Relaxed structures from a DFT study of atomic O adsorbed on bare Pt(111)

They can include metastable forms and reference structures, such as a clean host or a free molecule. Learned potentials proposed many of the starting structures, and made any amorphous part.

A slab (OPt64), relaxed in rev-vdW-DF2 with the first 32 atoms held:
65
Lattice="11.1835 0 0 -5.5917 9.6852 0 0 0 24.1752" pbc="T T F"
Pt 0 1.615 5.037
Pt 2.796 1.615 5.037
Pt 5.591 1.615 5.037
Pt 8.388 1.615 5.037
Pt -1.398 4.035 5.037
Pt 1.398 4.035 5.037
Pt 4.193 4.035 5.037
Pt 6.99 4.035 5.037
Pt -2.796 6.457 5.037
Pt 0 6.457 5.037
Pt 2.796 6.457 5.037
Pt 5.592 6.457 5.037
Pt -4.193 8.878 5.037
Pt -1.398 8.878 5.037
Pt 1.398 8.878 5.037
Pt 4.193 8.878 5.037
Pt 1.398 0.807 7.319
Pt 4.193 0.807 7.319
Pt 6.99 0.807 7.319
Pt 9.786 0.807 7.319
Pt 0 3.228 7.319
Pt 2.796 3.228 7.319
Pt 5.592 3.228 7.319
Pt 8.388 3.228 7.319
Pt -1.398 5.65 7.319
Pt 1.398 5.65 7.319
Pt 4.193 5.65 7.319
Pt 6.99 5.65 7.319
Pt -2.796 8.07 7.319
Pt 0 8.07 7.319
Pt 2.796 8.07 7.319
Pt 5.592 8.07 7.319
Pt 0.004 -0.001 9.573
Pt 5.589 -0.001 9.569
Pt 8.384 -0.001 9.573
Pt -1.398 2.421 9.579
Pt 1.401 2.42 9.573
Pt 6.987 2.42 9.573
Pt 4.194 2.45 9.612
Pt -2.796 4.846 9.573
Pt 0 4.847 9.573
Pt 2.8 4.846 9.591
Pt 5.588 4.846 9.591
Pt -1.398 7.268 9.569
Pt 1.422 7.251 9.613
Pt 4.193 7.259 9.592
Pt 6.965 7.251 9.613
Pt -2.793 9.683 9.569
Pt -0.003 1.618 11.878
Pt 2.784 1.585 11.879
Pt 5.603 1.586 11.879
Pt 8.39 1.618 11.878
Pt 4.193 3.927 11.928
Pt -1.398 4.034 11.878
Pt 1.361 4.016 11.854
Pt 7.027 4.015 11.854
Pt -2.764 6.463 11.879
Pt -0.032 6.463 11.879
Pt 2.699 6.513 11.929
Pt 5.688 6.513 11.928
Pt -4.175 8.905 11.879
Pt -1.398 8.879 11.884
Pt 1.379 8.905 11.879
Pt 4.193 8.922 11.854
O 4.194 5.65 13.023

A slab (OPt64), relaxed in vdW-DF2 with the first 32 atoms held:
65
Lattice="11.6431 0 0 -5.8215 10.0832 0 0 0 25.1688" pbc="T T F"
Pt 0 1.681 5.244
Pt 2.911 1.681 5.244
Pt 5.821 1.681 5.244
Pt 8.732 1.681 5.244
Pt -1.456 4.201 5.244
Pt 1.456 4.201 5.244
Pt 4.366 4.201 5.244
Pt 7.277 4.201 5.244
Pt -2.911 6.722 5.244
Pt 0 6.722 5.244
Pt 2.911 6.722 5.244
Pt 5.821 6.722 5.244
Pt -4.366 9.243 5.244
Pt -1.456 9.243 5.244
Pt 1.456 9.243 5.244
Pt 4.366 9.243 5.244
Pt 1.456 0.84 7.62
Pt 4.366 0.84 7.62
Pt 7.277 0.84 7.62
Pt 10.188 0.84 7.62
Pt 0 3.361 7.62
Pt 2.911 3.361 7.62
Pt 5.821 3.361 7.62
Pt 8.732 3.361 7.62
Pt -1.456 5.882 7.62
Pt 1.456 5.882 7.62
Pt 4.366 5.882 7.62
Pt 7.277 5.882 7.62
Pt -2.911 8.402 7.62
Pt 0 8.402 7.62
Pt 2.911 8.402 7.62
Pt 5.821 8.402 7.62
Pt 5.819 0 9.957
Pt -1.456 2.521 9.968
Pt 1.464 2.523 9.96
Pt 7.269 2.523 9.96
Pt 4.367 2.554 10.004
Pt 0.006 5.049 9.96
Pt 8.726 5.048 9.96
Pt 2.925 5.051 10.002
Pt 5.808 5.051 10.002
Pt 1.483 7.547 10.005
Pt 4.366 7.546 10.003
Pt 7.249 7.547 10.005
Pt -1.456 7.566 9.957
Pt -5.818 10.076 9.96
Pt -2.908 10.082 9.957
Pt 2.908 10.076 9.96
Pt 1.408 4.176 12.341
Pt 7.325 4.175 12.341
Pt 4.366 9.299 12.341
Pt 2.901 1.639 12.375
Pt 5.831 1.64 12.375
Pt 0.002 1.682 12.364
Pt 8.731 1.682 12.364
Pt -1.456 4.205 12.364
Pt -2.869 6.737 12.375
Pt -0.042 6.737 12.375
Pt -1.456 9.244 12.384
Pt -4.335 9.274 12.375
Pt 1.424 9.274 12.375
Pt 4.366 4.029 12.465
Pt 2.759 6.81 12.466
Pt 5.973 6.81 12.465
O 4.366 5.882 13.418

A slab (OPt64), relaxed in RPBE with the first 32 atoms held:
65
Lattice="11.2922 0 0 -5.6461 9.7794 0 0 0 24.4104" pbc="T T F"
Pt 0 1.63 5.085
Pt 2.824 1.63 5.085
Pt 5.646 1.63 5.085
Pt 8.469 1.63 5.085
Pt -1.412 4.074 5.085
Pt 1.412 4.074 5.085
Pt 4.234 4.074 5.085
Pt 7.058 4.074 5.085
Pt -2.824 6.52 5.085
Pt 0 6.52 5.085
Pt 2.823 6.52 5.085
Pt 5.646 6.52 5.085
Pt -4.234 8.965 5.085
Pt -1.412 8.965 5.085
Pt 1.412 8.965 5.085
Pt 4.234 8.965 5.085
Pt 1.412 0.815 7.39
Pt 4.234 0.815 7.39
Pt 7.058 0.815 7.39
Pt 9.881 0.815 7.39
Pt 0 3.26 7.39
Pt 2.823 3.26 7.39
Pt 5.646 3.26 7.39
Pt 8.469 3.26 7.39
Pt -1.412 5.705 7.39
Pt 1.412 5.705 7.39
Pt 4.234 5.705 7.39
Pt 7.058 5.705 7.39
Pt -2.824 8.149 7.39
Pt 0 8.149 7.39
Pt 2.823 8.149 7.39
Pt 5.646 8.149 7.39
Pt 0.004 -0.001 9.663
Pt 5.643 -0.001 9.659
Pt 8.465 -0.001 9.663
Pt -1.412 2.445 9.67
Pt 1.415 2.443 9.663
Pt 7.054 2.443 9.663
Pt 4.235 2.478 9.708
Pt -2.823 4.894 9.663
Pt 0 4.895 9.663
Pt 2.827 4.893 9.682
Pt 5.643 4.893 9.682
Pt -1.412 7.339 9.659
Pt 1.439 7.319 9.709
Pt 4.234 7.33 9.683
Pt 7.029 7.319 9.709
Pt -2.82 9.778 9.659
Pt -0.002 1.633 11.993
Pt 2.812 1.601 11.993
Pt 5.657 1.602 11.993
Pt 8.471 1.633 11.993
Pt 4.234 3.967 12.049
Pt -1.412 4.074 11.993
Pt 1.369 4.053 11.966
Pt 7.1 4.051 11.966
Pt -2.791 6.527 11.993
Pt -0.033 6.527 11.993
Pt 5.741 6.575 12.049
Pt -4.215 8.991 11.993
Pt -1.412 8.966 11.998
Pt 1.392 8.991 11.993
Pt 4.234 9.015 11.966
Pt 2.727 6.575 12.05
O 4.234 5.705 13.152
